Relaxed structures from a DFT study of the Si adatom on Si-terminated CsCl-type OsSi(111)

They can include metastable forms and reference structures, such as a clean host or a free molecule. Learned potentials proposed many of the starting structures, and made any amorphous part.

The clean face (5 Os and 6 Si atoms), relaxed in r2SCAN with the first 5 atoms held:
11
Lattice="4.152 0 0 2.076 3.5957 0 0 0 23" pbc="T T F"
Si 0 0 6.5
Os 2.076 1.199 7.347
Si 4.152 2.397 8.195
Os 0 0 9.043
Si 2.076 1.199 9.89
Os 4.152 2.397 10.734
Si 0 0 11.622
Os 2.076 1.199 12.401
Si 4.152 2.397 13.442
Os 0 0 14.065
Si 2.076 1.199 14.913

A slab (45 Os and 54 Si atoms), relaxed in r2SCAN with the first 45 atoms held:
99
Lattice="12.4559 0 0 6.228 10.7871 0 0 0 23" pbc="T T F"
Si 0 0 6.5
Si 4.152 0 6.5
Si 8.304 0 6.5
Si 2.076 3.596 6.5
Si 6.228 3.596 6.5
Si 10.38 3.596 6.5
Si 4.152 7.191 6.5
Si 8.304 7.191 6.5
Si 12.456 7.191 6.5
Os 2.076 1.199 7.347
Os 6.228 1.199 7.347
Os 10.38 1.199 7.347
Os 4.152 4.794 7.347
Os 8.304 4.794 7.347
Os 12.456 4.794 7.347
Os 6.228 8.39 7.347
Os 10.38 8.39 7.347
Os 14.532 8.39 7.347
Si 4.152 2.397 8.195
Si 8.304 2.397 8.195
Si 12.456 2.397 8.195
Si 6.228 5.993 8.195
Si 10.38 5.993 8.195
Si 14.532 5.993 8.195
Si 8.304 9.589 8.195
Si 12.456 9.589 8.195
Si 16.608 9.589 8.195
Os 0 0 9.043
Os 4.152 0 9.043
Os 8.304 0 9.043
Os 2.076 3.596 9.043
Os 6.228 3.596 9.043
Os 10.38 3.596 9.043
Os 4.152 7.191 9.043
Os 8.304 7.191 9.043
Os 12.456 7.191 9.043
Si 2.076 1.199 9.89
Si 6.228 1.199 9.89
Si 10.38 1.199 9.89
Si 4.152 4.794 9.89
Si 8.304 4.794 9.89
Si 12.456 4.794 9.89
Si 6.228 8.39 9.89
Si 10.38 8.39 9.89
Si 14.532 8.39 9.89
Os 4.152 2.397 10.736
Os 8.304 2.397 10.736
Os 12.456 2.397 10.736
Os 6.228 5.993 10.736
Os 10.38 5.993 10.736
Os 14.532 5.993 10.736
Os 8.304 9.589 10.736
Os 12.456 9.589 10.736
Os 16.608 9.589 10.736
Si 0 0 11.625
Si 4.152 0 11.625
Si 8.304 0 11.625
Si 2.076 3.596 11.625
Si 6.228 3.596 11.625
Si 10.38 3.596 11.625
Si 4.152 7.191 11.625
Si 8.304 7.191 11.625
Si 12.456 7.191 11.625
Os 2.076 1.199 12.407
Os 6.228 1.199 12.407
Os 10.38 1.199 12.407
Os 4.152 4.794 12.407
Os 8.304 4.794 12.407
Os 12.456 4.794 12.407
Os 6.228 8.39 12.407
Os 10.38 8.39 12.407
Os 14.532 8.39 12.407
Si 4.152 2.397 13.432
Si 8.304 2.397 13.432
Si 12.456 2.397 13.432
Si 6.228 5.993 13.432
Si 10.38 5.993 13.432
Si 14.532 5.993 13.432
Si 8.304 9.589 13.432
Si 12.456 9.589 13.432
Si 16.608 9.589 13.432
Os 0 0 14.073
Os 4.152 0 14.073
Os 8.304 0 14.073
Os 2.076 3.596 14.073
Os 6.228 3.596 14.073
Os 10.38 3.596 14.073
Os 4.152 7.191 14.073
Os 8.304 7.191 14.073
Os 12.456 7.191 14.073
Si 2.076 1.199 14.92
Si 6.228 1.199 14.92
Si 10.38 1.199 14.92
Si 4.152 4.794 14.92
Si 8.304 4.794 14.92
Si 12.456 4.794 14.92
Si 6.228 8.39 14.92
Si 10.38 8.39 14.92
Si 14.532 8.39 14.92

A slab (45 Os and 55 Si atoms), relaxed in r2SCAN with the first 45 atoms held:
100
Lattice="12.4559 0 0 6.228 10.7871 0 0 0 23" pbc="T T F"
Si 0 0 6.5
Si 4.152 0 6.5
Si 8.304 0 6.5
Si 2.076 3.596 6.5
Si 6.228 3.596 6.5
Si 10.38 3.596 6.5
Si 4.152 7.191 6.5
Si 8.304 7.191 6.5
Si 12.456 7.191 6.5
Os 2.076 1.199 7.347
Os 6.228 1.199 7.347
Os 10.38 1.199 7.347
Os 4.152 4.794 7.347
Os 8.304 4.794 7.347
Os 12.456 4.794 7.347
Os 6.228 8.39 7.347
Os 10.38 8.39 7.347
Os 14.532 8.39 7.347
Si 4.152 2.397 8.195
Si 8.304 2.397 8.195
Si 12.456 2.397 8.195
Si 6.228 5.993 8.195
Si 10.38 5.993 8.195
Si 14.532 5.993 8.195
Si 8.304 9.589 8.195
Si 12.456 9.589 8.195
Si 16.608 9.589 8.195
Os 0 0 9.043
Os 4.152 0 9.043
Os 8.304 0 9.043
Os 2.076 3.596 9.043
Os 6.228 3.596 9.043
Os 10.38 3.596 9.043
Os 4.152 7.191 9.043
Os 8.304 7.191 9.043
Os 12.456 7.191 9.043
Si 2.076 1.199 9.89
Si 6.228 1.199 9.89
Si 10.38 1.199 9.89
Si 4.152 4.794 9.89
Si 8.304 4.794 9.89
Si 12.456 4.794 9.89
Si 6.228 8.39 9.89
Si 10.38 8.39 9.89
Si 14.532 8.39 9.89
Os 4.145 2.395 10.75
Os 8.31 2.395 10.75
Os 12.456 2.397 10.73
Os 10.385 5.988 10.75
Os 14.527 5.989 10.75
Os 8.303 9.595 10.75
Os 12.456 9.589 10.736
Os 16.609 9.595 10.75
Os 6.228 5.993 10.758
Si 2.091 3.604 11.627
Si 6.228 3.597 11.63
Si 10.365 3.604 11.627
Si 4.153 7.191 11.63
Si 8.303 7.191 11.63
Si 12.456 7.202 11.611
Si 6.228 10.77 11.627
Si 10.389 10.782 11.611
Si 14.523 10.782 11.611
Os 2.063 1.206 12.425
Os 6.228 1.198 12.405
Os 10.393 1.206 12.425
Os 4.136 4.785 12.431
Os 8.32 4.785 12.431
Os 12.456 4.779 12.425
Os 6.228 8.409 12.431
Os 10.38 8.39 12.405
Os 14.532 8.39 12.405
Si 12.456 2.397 13.204
Si 4.156 2.411 13.431
Si 8.3 2.411 13.431
Si 10.366 5.99 13.431
Si 14.546 5.99 13.431
Si 8.294 9.578 13.431
Si 12.456 9.589 13.394
Si 16.617 9.578 13.431
Si 6.228 5.993 13.501
Os 12.456 0.054 14.127
Os 6.228 3.594 14.082
Os 10.427 3.569 14.126
Os 14.485 3.569 14.126
Os 8.305 7.192 14.082
Os 12.456 7.211 14.064
Os 16.607 7.192 14.082
Os 10.397 10.777 14.064
Os 14.515 10.777 14.064
Si 2.183 1.137 14.896
Si 10.273 1.137 14.896
Si 6.228 1.189 14.912
Si 4.147 4.792 14.929
Si 8.309 4.792 14.929
Si 12.456 4.918 14.896
Si 6.228 8.395 14.929
Si 10.389 8.395 14.912
Si 14.523 8.395 14.912
Si 12.456 2.397 15.745

A slab (45 Os and 55 Si atoms), relaxed in r2SCAN with the first 45 atoms held:
100
Lattice="12.4559 0 0 6.228 10.7871 0 0 0 23" pbc="T T F"
Si 0 0 6.5
Si 4.152 0 6.5
Si 8.304 0 6.5
Si 2.076 3.596 6.5
Si 6.228 3.596 6.5
Si 10.38 3.596 6.5
Si 4.152 7.191 6.5
Si 8.304 7.191 6.5
Si 12.456 7.191 6.5
Os 2.076 1.199 7.347
Os 6.228 1.199 7.347
Os 10.38 1.199 7.347
Os 4.152 4.794 7.347
Os 8.304 4.794 7.347
Os 12.456 4.794 7.347
Os 6.228 8.39 7.347
Os 10.38 8.39 7.347
Os 14.532 8.39 7.347
Si 4.152 2.397 8.195
Si 8.304 2.397 8.195
Si 12.456 2.397 8.195
Si 6.228 5.993 8.195
Si 10.38 5.993 8.195
Si 14.532 5.993 8.195
Si 8.304 9.589 8.195
Si 12.456 9.589 8.195
Si 16.608 9.589 8.195
Os 0 0 9.043
Os 4.152 0 9.043
Os 8.304 0 9.043
Os 2.076 3.596 9.043
Os 6.228 3.596 9.043
Os 10.38 3.596 9.043
Os 4.152 7.191 9.043
Os 8.304 7.191 9.043
Os 12.456 7.191 9.043
Si 2.076 1.199 9.89
Si 6.228 1.199 9.89
Si 10.38 1.199 9.89
Si 4.152 4.794 9.89
Si 8.304 4.794 9.89
Si 12.456 4.794 9.89
Si 6.228 8.39 9.89
Si 10.38 8.39 9.89
Si 14.532 8.39 9.89
Os 4.152 2.397 10.73
Os 8.297 2.395 10.75
Os 12.462 2.395 10.75
Os 6.222 5.989 10.75
Os 14.537 5.989 10.75
Os 8.305 9.595 10.75
Os 12.454 9.596 10.75
Os 16.608 9.589 10.737
Os 10.38 5.993 10.758
Si 6.243 3.605 11.627
Si 10.379 3.598 11.63
Si 14.516 3.605 11.627
Si 8.305 7.191 11.63
Si 12.454 7.191 11.63
Si 16.608 7.202 11.611
Si 10.38 10.77 11.627
Si 14.541 10.782 11.611
Si 18.674 10.782 11.611
Os 2.088 1.206 12.425
Os 6.215 1.206 12.425
Os 10.379 1.199 12.405
Os 4.152 4.78 12.425
Os 8.287 4.785 12.431
Os 12.472 4.785 12.431
Os 6.227 8.39 12.405
Os 10.379 8.409 12.431
Os 14.532 8.39 12.405
Si 4.151 2.397 13.205
Si 8.308 2.411 13.431
Si 12.451 2.411 13.431
Si 6.241 5.99 13.431
Si 14.517 5.99 13.431
Si 8.313 9.578 13.431
Si 12.446 9.578 13.431
Si 16.607 9.589 13.394
Si 10.379 5.993 13.502
Os 4.151 0.054 14.127
Os 2.122 3.569 14.126
Os 6.181 3.569 14.127
Os 10.379 3.595 14.082
Os 8.302 7.193 14.082
Os 12.456 7.193 14.082
Os 16.607 7.211 14.064
Os 14.548 10.778 14.064
Os 18.666 10.778 14.064
Si 1.968 1.137 14.896
Si 6.335 1.137 14.896
Si 10.379 1.189 14.912
Si 8.299 4.792 14.929
Si 12.46 4.792 14.929
Si 4.151 4.918 14.896
Si 6.219 8.395 14.912
Si 10.379 8.396 14.929
Si 14.54 8.395 14.912
Si 4.151 2.397 15.745
